Relaxed structures: C2/m Ni3Sn4(20-1) on Fm-3m Fe3Si(111)

2 cells of Ni3Sn4(20-1) on 4 of Fe3Si(111), with [010] along [10-1]; the film is strained by −0.1% and −1.8% in the plane and +1.0% along its normal. The learned potential PET-MAD placed the film on the substrate, for up to three pairs of terminations. DFT then relaxed up to 6 Å on each side of the interface, with the rest of the substrate held and the rest of the film rigid, and the same atoms of each slab alone.

The interface (48 Fe, 18 Ni, 16 Si and 24 Sn atoms), relaxed in r2SCAN+rVV10:
106
Lattice="3.9658 0 0 0 13.738 0 0 0 40.32" pbc="T T F"
Si 1.983 1.145 7.448
Si 0 4.579 7.448
Si 1.983 8.014 7.448
Si 0 11.448 7.448
Fe 0 2.29 8.258
Fe 1.983 5.724 8.258
Fe 0 9.159 8.258
Fe 1.983 12.593 8.258
Fe 0 0 9.067
Fe 1.983 3.434 9.067
Fe 0 6.869 9.067
Fe 1.983 10.303 9.067
Fe 1.983 1.145 9.877
Fe 0 4.579 9.877
Fe 1.983 8.014 9.877
Fe 0 11.448 9.877
Si 0 2.29 10.686
Si 1.983 5.724 10.686
Si 0 9.159 10.686
Si 1.983 12.593 10.686
Fe 0 0 11.496
Fe 1.983 3.434 11.496
Fe 0 6.869 11.496
Fe 1.983 10.303 11.496
Fe 1.983 1.145 12.305
Fe 0 4.579 12.305
Fe 1.983 8.014 12.305
Fe 0 11.448 12.305
Fe 0 2.29 13.115
Fe 1.983 5.724 13.115
Fe 0 9.159 13.115
Fe 1.983 12.593 13.115
Si 0 0 13.924
Si 1.983 3.434 13.924
Si 0 6.869 13.924
Si 1.983 10.303 13.924
Fe 0 4.57 14.741
Fe 1.983 7.996 14.701
Fe 0 11.437 14.728
Fe 1.983 1.161 14.753
Fe 1.983 5.699 15.548
Fe 0 9.128 15.527
Fe 1.983 12.6 15.515
Fe 0 2.309 15.575
Fe 0 0.008 16.313
Fe 0 6.834 16.348
Fe 1.983 10.299 16.306
Fe 1.983 3.44 16.436
Si 1.983 7.968 17.057
Si 0.001 11.45 17.13
Si 1.983 1.177 17.209
Si 3.965 4.556 17.214
Fe 1.982 5.673 18.038
Fe 0 9.135 18.045
Fe 1.984 12.616 18.002
Fe 0 2.301 18.09
Fe 1.983 10.355 18.63
Fe 0.001 13.736 18.674
Fe 3.965 6.849 18.755
Fe 1.983 3.418 18.953
Fe 1.982 8.068 19.454
Fe 0.001 11.484 19.635
Fe 1.984 0.715 19.819
Fe 0 4.729 19.78
Ni 1.983 6.026 20.465
Sn 0.002 2.352 20.83
Ni 3.965 7.743 21.195
Ni 0.002 13.592 21.172
Sn 1.985 9.74 21.264
Ni 1.985 3.871 21.569
Ni 0.002 11.107 21.953
Ni 1.985 1.362 22.267
Sn 0.002 5.44 22.372
Sn 1.985 12.556 22.395
Sn 1.986 7.66 23.698
Sn 0.002 0.863 23.866
Sn 1.985 3.206 24.048
Sn 0.003 10.001 24.152
Sn 0.003 5.343 25.402
Sn 1.986 12.188 25.401
Ni 1.986 9.465 25.746
Ni 0.003 2.681 25.759
Ni 1.985 6.808 26.174
Ni 0.002 13.677 26.174
Ni 1.986 4.074 26.615
Ni 0.003 10.943 26.615
Sn 1.986 1.395 26.936
Sn 0.003 8.264 26.936
Sn 0.003 3.562 28.256
Sn 1.985 10.431 28.256
Sn 1.984 5.901 28.506
Sn 0.001 12.77 28.506
Sn 1.985 1.204 29.976
Sn 0.002 8.073 29.976
Ni 0.002 5.372 30.112
Ni 1.985 12.241 30.112
Ni 0.002 2.708 30.616
Ni 1.985 9.577 30.616
Ni 1.985 6.805 30.993
Ni 0.002 13.674 30.993
Sn 1.983 4.162 31.409
Sn 0 11.031 31.409
Sn 0.002 6.221 32.773
Sn 1.985 13.09 32.773
Sn 0.004 1.758 32.969
Sn 1.987 8.627 32.969

The strained slab of C2/m Ni3Sn4(20-1) alone (18 Ni and 24 Sn atoms), relaxed in r2SCAN+rVV10:
42
Lattice="3.9658 0 0 0 13.738 0 0 0 25.6" pbc="T T F"
Sn 0.009 2.466 6.841
Sn 1.992 9.335 6.841
Ni 1.991 6.838 7.348
Ni 0.009 13.707 7.348
Ni 1.992 3.962 7.523
Ni 0.009 10.831 7.523
Sn 0.008 5.498 7.747
Sn 1.991 12.367 7.747
Ni 1.992 1.391 8.038
Ni 0.009 8.26 8.038
Sn 0.009 0.784 9.683
Sn 1.992 7.653 9.683
Sn 1.992 3.172 9.894
Sn 0.009 10.041 9.894
Sn 0.009 5.287 11.146
Sn 1.992 12.156 11.146
Ni 0.009 2.602 11.577
Ni 1.992 9.471 11.577
Ni 1.992 6.765 11.979
Ni 0.009 13.634 11.979
Ni 1.992 4.03 12.421
Ni 0.01 10.899 12.421
Sn 1.993 1.351 12.742
Sn 0.01 8.22 12.742
Sn 0.009 3.518 14.062
Sn 1.992 10.387 14.062
Sn 1.991 5.857 14.312
Sn 0.008 12.726 14.312
Sn 1.992 1.161 15.782
Sn 0.009 8.03 15.782
Ni 0.009 5.329 15.918
Ni 1.992 12.198 15.918
Ni 0.009 2.664 16.422
Ni 1.992 9.533 16.422
Ni 1.992 6.762 16.799
Ni 0.009 13.631 16.799
Sn 1.99 4.119 17.215
Sn 0.007 10.988 17.215
Sn 0.008 6.177 18.578
Sn 1.991 13.046 18.578
Sn 0.01 1.715 18.775
Sn 1.993 8.584 18.775

The interface (48 Fe, 18 Ni, 16 Si and 24 Sn atoms), relaxed in r2SCAN+rVV10:
106
Lattice="3.9658 0 0 0 13.738 0 0 0 40.32" pbc="T T F"
Fe 0 0 7.444
Fe 1.983 3.434 7.444
Fe 0 6.869 7.444
Fe 1.983 10.303 7.444
Si 1.983 1.145 8.254
Si 0 4.579 8.254
Si 1.983 8.014 8.254
Si 0 11.448 8.254
Fe 0 2.29 9.063
Fe 1.983 5.724 9.063
Fe 0 9.159 9.063
Fe 1.983 12.593 9.063
Fe 0 0 9.873
Fe 1.983 3.434 9.873
Fe 0 6.869 9.873
Fe 1.983 10.303 9.873
Fe 1.983 1.145 10.682
Fe 0 4.579 10.682
Fe 1.983 8.014 10.682
Fe 0 11.448 10.682
Si 0 2.29 11.492
Si 1.983 5.724 11.492
Si 0 9.159 11.492
Si 1.983 12.593 11.492
Fe 0 0 12.301
Fe 1.983 3.434 12.301
Fe 0 6.869 12.301
Fe 1.983 10.303 12.301
Fe 1.983 1.145 13.111
Fe 0 4.579 13.111
Fe 1.983 8.014 13.111
Fe 0 11.448 13.111
Fe 0 2.29 13.92
Fe 1.983 5.724 13.92
Fe 0 9.159 13.92
Fe 1.983 12.593 13.92
Si 0 13.723 14.716
Si 1.983 3.434 14.75
Si 0 6.863 14.783
Si 1.983 10.293 14.752
Fe 1.983 1.128 15.541
Fe 1.983 8.004 15.527
Fe 0 11.417 15.518
Fe 0 4.581 15.555
Fe 0 2.292 16.301
Fe 1.983 12.561 16.329
Fe 1.983 5.727 16.358
Fe 3.965 9.131 16.388
Fe 0 13.727 17.133
Fe 1.983 3.432 17.212
Fe 1.982 10.283 17.208
Fe 0 6.86 17.287
Si 1.982 8.017 17.903
Si 3.965 11.396 17.897
Si 1.983 1.139 17.971
Si 0.001 4.586 17.979
Fe 0 2.33 18.688
Fe 1.983 5.712 18.82
Fe 1.982 12.573 18.793
Fe 3.965 9.064 18.946
Fe 3.964 0.052 19.418
Fe 1.984 3.44 19.61
Fe 1.982 10.328 19.582
Fe 0.001 6.661 19.729
Ni 3.965 11.606 20.166
Sn 1.984 8.143 20.954
Sn 0.002 1.8 21.232
Ni 1.984 5.654 21.284
Ni 0.001 9.719 21.597
Ni 1.984 3.118 21.999
Sn 1.983 11.538 22.007
Ni 1.985 0.425 22.291
Ni 0.001 7.17 22.313
Sn 0.001 4.604 22.391
Sn 1.984 6.695 23.916
Sn 0.002 13.514 23.852
Sn 0.001 9.095 24.056
Sn 1.985 2.128 24.252
Sn 1.984 11.178 25.411
Sn 0.001 4.32 25.458
Ni 1.985 8.537 25.779
Ni 0.002 1.595 25.859
Ni 1.984 5.791 26.234
Ni 0.001 12.66 26.234
Ni 1.985 3.057 26.676
Ni 0.002 9.926 26.676
Sn 1.985 0.378 26.997
Sn 0.002 7.247 26.997
Sn 0.001 2.545 28.317
Sn 1.984 9.414 28.317
Sn 1.983 4.884 28.567
Sn 0 11.753 28.567
Sn 1.984 0.187 30.037
Sn 0.001 7.056 30.037
Ni 0.001 4.355 30.173
Ni 1.984 11.224 30.173
Ni 0.001 1.691 30.677
Ni 1.984 8.56 30.677
Ni 1.984 5.788 31.054
Ni 0.001 12.657 31.054
Sn 1.982 3.145 31.47
Sn 3.965 10.014 31.47
Sn 0 5.204 32.833
Sn 1.983 12.073 32.833
Sn 0.003 0.741 33.03
Sn 1.986 7.61 33.03

The interface (48 Fe, 18 Ni, 16 Si and 24 Sn atoms), relaxed in r2SCAN+rVV10:
106
Lattice="3.9658 0 0 0 13.738 0 0 0 40.32" pbc="T T F"
Si 1.983 1.145 7.389
Si 0 4.579 7.389
Si 1.983 8.014 7.389
Si 0 11.448 7.389
Fe 0 2.29 8.198
Fe 1.983 5.724 8.198
Fe 0 9.159 8.198
Fe 1.983 12.593 8.198
Fe 0 0 9.008
Fe 1.983 3.434 9.008
Fe 0 6.869 9.008
Fe 1.983 10.303 9.008
Fe 1.983 1.145 9.817
Fe 0 4.579 9.817
Fe 1.983 8.014 9.817
Fe 0 11.448 9.817
Si 0 2.29 10.627
Si 1.983 5.724 10.627
Si 0 9.159 10.627
Si 1.983 12.593 10.627
Fe 0 0 11.436
Fe 1.983 3.434 11.436
Fe 0 6.869 11.436
Fe 1.983 10.303 11.436
Fe 1.983 1.145 12.246
Fe 0 4.579 12.246
Fe 1.983 8.014 12.246
Fe 0 11.448 12.246
Fe 0 2.29 13.055
Fe 1.983 5.724 13.055
Fe 0 9.159 13.055
Fe 1.983 12.593 13.055
Si 0 0 13.865
Si 1.983 3.434 13.865
Si 0 6.869 13.865
Si 1.983 10.303 13.865
Fe 0 4.597 14.636
Fe 0 11.442 14.626
Fe 1.983 1.15 14.696
Fe 1.983 7.979 14.696
Fe 0 2.306 15.492
Fe 1.983 5.719 15.519
Fe 0 9.115 15.468
Fe 1.983 12.611 15.477
Fe 1.983 10.301 16.202
Fe 0 0.038 16.318
Fe 1.983 3.413 16.312
Fe 0 6.856 16.538
Si 0 4.526 16.944
Si 0 11.442 16.941
Si 1.983 1.189 17.185
Si 1.983 8.1 17.178
Fe 0 2.384 17.999
Fe 1.983 5.84 18.023
Fe 0 9.21 17.955
Fe 1.983 12.613 17.987
Fe 1.983 10.285 18.506
Fe 0 0.118 18.708
Fe 1.983 3.476 18.767
Fe 0 4.922 19.182
Fe 0.001 7.254 19.207
Fe 0 11.447 19.264
Fe 1.983 1.138 19.726
Fe 1.983 8.357 19.963
Sn 0 2.833 20.686
Sn 1.983 5.749 20.802
Sn 1.983 10.767 20.986
Sn 0 13.062 21.246
Sn 0 7.972 22.056
Sn 1.983 1.231 22.526
Ni 0 5.257 22.493
Ni 1.983 12.254 22.974
Ni 1.983 9.402 23.076
Ni 0 2.689 23.231
Ni 1.983 6.786 23.485
Ni 0 13.73 23.71
Sn 1.983 4.176 23.835
Sn 0 10.877 23.93
Sn 0 6.287 25.179
Sn 1.983 13.168 25.337
Sn 1.983 8.571 25.486
Sn 0 1.776 25.572
Sn 1.983 3.93 26.847
Sn 0 10.799 26.847
Ni 1.983 1.248 27.164
Ni 0.001 8.117 27.164
Ni 0 5.379 27.608
Ni 1.983 12.248 27.608
Ni 0.001 2.644 28.05
Ni 1.984 9.513 28.05
Sn 1.983 6.837 28.444
Sn 0.001 13.706 28.444
Sn 1.984 2.106 29.711
Sn 0.001 8.975 29.711
Sn 3.964 4.475 29.896
Sn 1.981 11.344 29.896
Ni 1.981 3.926 31.543
Ni 3.964 10.795 31.543
Sn 1.983 6.695 31.589
Sn 0 13.564 31.589
Ni 1.982 1.334 32.094
Ni 3.965 8.203 32.094
Ni 3.965 5.371 32.207
Ni 1.982 12.24 32.207
Sn 0 2.856 32.773
Sn 1.983 9.725 32.773

The strained slab of C2/m Ni3Sn4(20-1) alone (18 Ni and 24 Sn atoms), relaxed in r2SCAN+rVV10:
42
Lattice="3.9658 0 0 0 13.738 0 0 0 25.6" pbc="T T F"
Sn 0 3.38 6.77
Sn 1.983 10.249 6.77
Sn 1.983 5.835 6.957
Sn 0 12.704 6.957
Sn 1.983 1.009 8.345
Sn 0 7.879 8.344
Ni 0 5.236 8.74
Ni 1.983 12.105 8.739
Ni 0 2.451 9.17
Ni 1.983 9.32 9.17
Ni 1.983 6.678 9.65
Sn 1.983 3.988 9.75
Sn 0 10.857 9.749
Ni 0 13.546 9.65
Sn 0 6.136 11.27
Sn 1.983 13.005 11.27
Sn 0.001 1.598 11.538
Sn 1.983 8.467 11.538
Sn 1.983 3.78 12.85
Sn 0 10.649 12.85
Ni 1.984 1.098 13.167
Ni 0.001 7.967 13.167
Ni 0.001 5.229 13.611
Ni 1.983 12.098 13.611
Ni 0.001 2.494 14.053
Ni 1.984 9.363 14.053
Sn 1.984 6.687 14.447
Sn 0.001 13.556 14.447
Sn 1.984 1.956 15.714
Sn 0.001 8.825 15.714
Sn 3.965 4.325 15.899
Sn 1.982 11.194 15.899
Ni 1.982 3.776 17.546
Ni 3.964 10.645 17.546
Sn 1.983 6.545 17.592
Sn 0 13.414 17.592
Ni 1.982 1.184 18.097
Ni 3.965 8.053 18.097
Ni 3.965 5.221 18.21
Ni 1.982 12.09 18.21
Sn 0.001 2.706 18.776
Sn 1.983 9.575 18.776
